Relaxed surfaces of TiO2 (I41/amd)

Miller indices refer to the conventional cell with roughly a = 3.8 Å, c = 9.6 Å. A slab's termination, or an adsorbate's site, needn't be the most stable one. Unless it was free, the lattice is the bulk crystal's, which may come from another functional.

A (101) slab with H2O added as an adsorbate (2 H, 37 O and 18 Ti atoms), relaxed in r2SCAN+U with the first 18 atoms held:
57
Lattice="-5.6759 5.1642 0 -5.6759 -5.1642 0 0 0 24.0786" pbc="T T F"
O -4.739 -2.658 6.133
O -6.631 2.508 6.133
O -2.849 2.508 6.132
O -10.414 -0.551 6.82
O -6.63 -0.551 6.815
O -2.846 -0.551 6.816
Ti -8.52 -1.064 7.026
Ti -4.736 -1.065 7.025
Ti -6.629 4.1 7.026
O -6.63 -4.254 7.508
Ti -4.742 -3.854 7.531
O -8.521 0.91 7.509
O -4.738 0.91 7.51
Ti -6.634 1.311 7.528
Ti -2.851 1.312 7.528
O -8.52 -2.043 8.517
O -4.739 -2.041 8.517
O -6.632 3.122 8.517
O -4.738 -4.285 9.576
O -6.627 0.872 9.616
O -2.845 0.876 9.573
Ti -4.739 -2.502 10.45
Ti -8.513 -2.533 10.478
O -2.848 -2.123 10.52
Ti -6.636 2.555 10.466
O -4.74 3.032 10.531
O -6.625 -2.142 10.575
O -8.524 -0.644 11.049
O -0.948 -0.622 11.042
O -4.736 -0.64 11.074
Ti -10.429 -0.254 11.062
Ti -2.823 -0.23 11.082
Ti -6.637 -0.263 11.273
O -4.712 -3.627 11.987
O -2.859 1.528 11.988
O -6.654 1.556 12.027
O -10.391 -0.681 13.076
O -2.806 -0.694 13.056
O -6.667 -0.675 13.156
Ti -4.765 -3.914 13.879
O -6.63 -3.611 13.998
Ti -6.671 1.028 14.046
Ti -2.824 1.148 14.006
O -4.752 1.557 14.007
O -8.536 1.513 14.095
Ti -4.765 3.417 14.494
Ti -2.803 -1.652 14.554
O -4.709 -2.157 14.694
O -8.581 -2.18 14.804
O -6.624 2.998 14.795
Ti -6.623 -1.757 15.023
O -2.819 -0.041 15.427
O -10.538 -0.018 15.496
O -6.615 -0.002 15.543
H -5.548 -4.891 16.113
O -6.551 -2.621 16.648
H -7.338 -2.79 17.175

A (101) slab with H2O added as an adsorbate (2 H, 37 O and 18 Ti atoms), relaxed in r2SCAN+U with the first 18 atoms held:
57
Lattice="-5.6759 5.1642 0 -5.6759 -5.1642 0 0 0 24.0786" pbc="T T F"
O -4.739 -2.658 6.133
O -6.631 2.508 6.133
O -2.849 2.508 6.132
O -10.414 -0.551 6.82
O -6.63 -0.551 6.815
O -2.846 -0.551 6.816
Ti -8.52 -1.064 7.026
Ti -4.736 -1.065 7.025
Ti -6.629 4.1 7.026
O -6.63 -4.254 7.508
Ti -4.742 -3.854 7.531
O -8.521 0.91 7.509
O -4.738 0.91 7.51
Ti -6.634 1.311 7.528
Ti -2.851 1.312 7.528
O -8.52 -2.043 8.517
O -4.739 -2.041 8.517
O -6.632 3.122 8.517
O -4.741 -4.284 9.573
O -6.629 0.872 9.607
O -2.844 0.879 9.573
Ti -8.52 -2.527 10.476
Ti -4.739 -2.527 10.476
O -2.844 -2.122 10.529
Ti -6.63 2.606 10.482
O -4.74 3.043 10.528
O -6.63 -2.134 10.567
O -0.954 -0.625 11.045
O -8.519 -0.634 11.052
O -4.74 -0.634 11.054
Ti -10.42 -0.225 11.082
Ti -2.84 -0.225 11.082
Ti -6.63 -0.228 11.166
O -4.707 -3.633 11.983
O -6.629 1.537 12.015
O -2.877 1.531 11.983
O -10.411 -0.693 13.059
O -6.631 -0.696 13.145
O -2.847 -0.694 13.058
Ti -4.741 -4.004 13.994
O -6.63 -3.595 13.964
Ti -2.843 1.159 13.994
Ti -6.631 1.102 14.064
O -8.515 1.547 14.069
O -4.745 1.547 14.068
Ti -2.825 -1.641 14.561
Ti -4.758 3.522 14.562
Ti -6.629 -1.676 14.721
O -8.546 -2.174 14.785
O -4.714 -2.173 14.784
O -6.63 3.002 14.791
O -10.471 -0.014 15.434
O -2.789 -0.015 15.435
O -6.63 -0.029 15.509
H -7.393 -3.442 16.685
H -5.869 -3.443 16.691
O -6.631 -2.844 16.678

A (101) slab with NH3 added as an adsorbate (3 H, 1 N, 36 O and 18 Ti atoms), relaxed in r2SCAN+U with the first 18 atoms held:
58
Lattice="-5.6759 5.1642 0 -5.6759 -5.1642 0 0 0 24.0786" pbc="T T F"
O -4.739 -2.658 6.133
O -6.631 2.508 6.133
O -2.849 2.508 6.132
O -10.414 -0.551 6.82
O -6.63 -0.551 6.815
O -2.846 -0.551 6.816
Ti -8.52 -1.064 7.026
Ti -4.736 -1.065 7.025
Ti -6.629 4.1 7.026
O -6.63 -4.254 7.508
Ti -4.742 -3.854 7.531
O -8.521 0.91 7.509
O -4.738 0.91 7.51
Ti -6.634 1.311 7.528
Ti -2.851 1.312 7.528
O -8.52 -2.043 8.517
O -4.739 -2.041 8.517
O -6.632 3.122 8.517
O -4.738 -4.282 9.58
O -6.629 0.872 9.614
O -2.848 0.877 9.571
Ti -8.513 -2.533 10.476
Ti -4.74 -2.505 10.453
O -2.85 -2.128 10.521
Ti -6.636 2.553 10.468
O -4.738 3.029 10.533
O -6.625 -2.14 10.572
O -8.526 -0.644 11.048
O -0.949 -0.623 11.029
O -4.736 -0.64 11.075
Ti -10.431 -0.258 11.064
Ti -2.824 -0.234 11.076
Ti -6.639 -0.261 11.27
O -4.719 -3.626 11.997
O -2.846 1.524 11.988
O -6.649 1.559 12.027
O -2.79 -0.703 13.049
O -10.409 -0.688 13.068
O -6.678 -0.674 13.146
Ti -4.743 -3.916 13.888
Ti -2.822 1.134 13.992
O -4.749 1.537 14.001
O -6.625 -3.632 14.061
Ti -6.652 1 14.051
O -8.522 1.491 14.111
Ti -2.797 -1.663 14.547
Ti -4.77 3.404 14.48
O -4.693 -2.161 14.675
O -8.583 -2.195 14.755
O -6.615 2.985 14.805
Ti -6.645 -1.787 15.037
O -2.824 -0.056 15.427
O -10.488 -0.04 15.499
O -6.551 -0.029 15.551
H -5.479 -4.92 16.139
N -6.671 -2.603 16.774
H -7.354 -3.303 17.034
H -6.338 -2.117 17.595

A (101) slab with NH3 added as an adsorbate (3 H, 1 N, 36 O and 18 Ti atoms), relaxed in r2SCAN+U with the first 18 atoms held:
58
Lattice="-5.6759 5.1642 0 -5.6759 -5.1642 0 0 0 24.0786" pbc="T T F"
O -4.739 -2.658 6.133
O -6.631 2.508 6.133
O -2.849 2.508 6.132
O -10.414 -0.551 6.82
O -6.63 -0.551 6.815
O -2.846 -0.551 6.816
Ti -8.52 -1.064 7.026
Ti -4.736 -1.065 7.025
Ti -6.629 4.1 7.026
O -6.63 -4.254 7.508
Ti -4.742 -3.854 7.531
O -8.521 0.91 7.509
O -4.738 0.91 7.51
Ti -6.634 1.311 7.528
Ti -2.851 1.312 7.528
O -8.52 -2.043 8.517
O -4.739 -2.041 8.517
O -6.632 3.122 8.517
O -4.738 -4.283 9.572
O -6.629 0.872 9.603
O -2.847 0.88 9.573
Ti -8.519 -2.532 10.481
Ti -4.74 -2.529 10.479
O -2.846 -2.128 10.532
Ti -6.63 2.602 10.481
O -4.739 3.036 10.53
O -6.629 -2.134 10.56
O -8.521 -0.635 11.05
O -0.954 -0.626 11.027
O -4.739 -0.636 11.054
Ti -10.421 -0.229 11.075
Ti -2.838 -0.227 11.078
Ti -6.63 -0.231 11.161
O -4.723 -3.64 11.989
O -6.63 1.536 12.012
O -2.862 1.526 11.99
O -10.424 -0.708 13.048
O -2.826 -0.704 13.048
O -6.633 -0.704 13.128
Ti -4.733 -4.037 14
O -6.632 -3.631 14.025
Ti -2.849 1.123 14.012
Ti -6.628 1.068 14.06
O -8.516 1.507 14.069
O -4.743 1.512 14.067
Ti -2.824 -1.676 14.536
Ti -4.761 3.492 14.54
O -4.708 -2.193 14.745
Ti -6.632 -1.714 14.703
O -8.553 -2.193 14.764
O -6.63 2.97 14.785
O -10.453 -0.063 15.434
O -2.825 -0.072 15.434
O -6.626 -0.056 15.507
H -6.2 -3.607 16.706
N -6.58 -2.666 16.774
H -7.504 -2.735 17.183
H -5.992 -2.125 17.397

A (101) slab (36 O and 18 Ti atoms), relaxed in r2SCAN+U with the first 18 atoms held:
54
Lattice="-5.6759 5.1642 0 -5.6759 -5.1642 0 0 0 24.0786" pbc="T T F"
O -4.739 -2.658 6.133
O -6.631 2.508 6.133
O -2.849 2.508 6.132
O -10.414 -0.551 6.82
O -6.63 -0.551 6.815
O -2.846 -0.551 6.816
Ti -8.52 -1.064 7.026
Ti -4.736 -1.065 7.025
Ti -6.629 4.1 7.026
O -6.63 -4.254 7.508
Ti -4.742 -3.854 7.531
O -8.521 0.91 7.509
O -4.738 0.91 7.51
Ti -6.634 1.311 7.528
Ti -2.851 1.312 7.528
O -8.52 -2.043 8.517
O -4.739 -2.041 8.517
O -6.632 3.122 8.517
O -4.738 -4.286 9.58
O -6.63 0.877 9.579
O -2.846 0.877 9.58
Ti -8.521 -2.542 10.486
Ti -4.738 -2.541 10.486
O -6.63 -2.134 10.542
O -2.846 -2.133 10.54
Ti -6.63 2.623 10.486
O -4.738 3.031 10.539
O -8.522 -0.634 11.037
O -4.738 -0.634 11.038
O -0.954 -0.634 11.039
Ti -10.414 -0.225 11.093
Ti -6.63 -0.224 11.093
Ti -2.846 -0.225 11.093
O -4.738 -3.644 11.999
O -6.63 1.52 11.999
O -2.846 1.52 11.999
O -10.413 -0.724 13.062
O -6.63 -0.724 13.062
O -2.846 -0.724 13.062
Ti -4.738 -4.078 14.05
O -6.63 -3.676 14.07
Ti -6.63 1.086 14.051
Ti -2.846 1.086 14.05
O -8.522 1.488 14.07
O -4.738 1.488 14.07
Ti -6.63 -1.702 14.554
Ti -2.846 -1.702 14.553
Ti -4.738 3.462 14.553
O -8.522 -2.216 14.763
O -4.738 -2.216 14.762
O -6.63 2.948 14.762
O -10.414 -0.109 15.446
O -6.63 -0.11 15.446
O -2.846 -0.109 15.446
